Relaxed crystal structures

WAs6O12 (R-3), relaxed in r2SCAN:
{"group": "R-3", "cell": {"a": 9.815, "c": 12.339}, "sites": [["As", "18f", 0.1385, 0.2846, 0.5861], ["W", "3a", 0, 0, 0], ["O", "18f", 0.2015, 0.4889, 0.5775], ["O", "18f", 0.9396, 0.2119, 0.5446]]}

WAs6O12 (R-3), relaxed in r2SCAN:
{"group": "R-3", "cell": {"a": 13.193, "c": 5.83}, "sites": [["As", "18f", 0.4227, 0.2999, 0.6176], ["W", "3a", 0, 0, 0], ["O", "18f", 0.5697, 0.3705, 0.5189], ["O", "18f", 0.3984, 0.4201, 0.6727]]}

WB6O12 (R-3), relaxed in r2SCAN:
{"group": "R-3", "cell": {"a": 7.206, "c": 16.801}, "sites": [["B", "18f", 0.5507, 0.7428, 0.0751], ["W", "3a", 0, 0, 0], ["O", "18f", 0.7627, 0.8178, 0.0651], ["O", "18f", 0.4745, 0.8841, 0.0791]]}

B6TeO12 (R-3), relaxed in r2SCAN:
{"group": "R-3", "cell": {"a": 6.923, "c": 16.713}, "sites": [["B", "18f", 0.5552, 0.7272, 0.0738], ["Te", "3a", 0, 0, 0], ["O", "18f", 0.7715, 0.7776, 0.0659], ["O", "18f", 0.4948, 0.8884, 0.0781]]}

B6PoO12 (R-3), relaxed in r2SCAN:
{"group": "R-3", "cell": {"a": 7.028, "c": 16.947}, "sites": [["B", "18f", 0.5502, 0.7194, 0.075], ["Po", "3a", 0, 0, 0], ["O", "18f", 0.7612, 0.7612, 0.0686], ["O", "18f", 0.4976, 0.8833, 0.0787]]}

WAs6O12 (R-3), relaxed in r2SCAN:
{"group": "R-3", "cell": {"a": 6.583, "c": 27.389}, "sites": [["As", "18f", 0.6601, 0.7568, 0.1022], ["W", "3a", 0, 0, 0], ["O", "18f", 0.7393, 0.7918, 0.0398], ["O", "18f", 0.529, 0.9394, 0.1029]]}

WSb6O12 (R-3), relaxed in r2SCAN:
{"group": "R-3", "cell": {"a": 10.591, "c": 11.947}, "sites": [["Sb", "18f", 0.1592, 0.2881, 0.5991], ["W", "3a", 0, 0, 0], ["O", "18f", 0.2272, 0.4967, 0.5745], ["O", "18f", 0.9584, 0.2181, 0.55]]}

Al6TeO12 (R-3), relaxed in r2SCAN:
{"group": "R-3", "cell": {"a": 8.618, "c": 8.038}, "sites": [["Al", "18f", 0.0178, 0.237, 0.6355], ["Te", "3a", 0, 0, 0], ["O", "18f", -0.0005, 0.1864, 0.8727], ["O", "18f", 0.0116, 0.2076, 0.387]]}

Sc6TeO12 (R-3), relaxed in HSEsol:
{"group": "R-3", "cell": {"a": 9.173, "c": 8.653}, "sites": [["Sc", "18f", 0.0341, 0.2492, 0.64], ["Te", "3a", 0, 0, 0], ["O", "18f", 0.0287, 0.188, 0.8823], ["O", "18f", 0.0254, 0.2186, 0.3961]]}
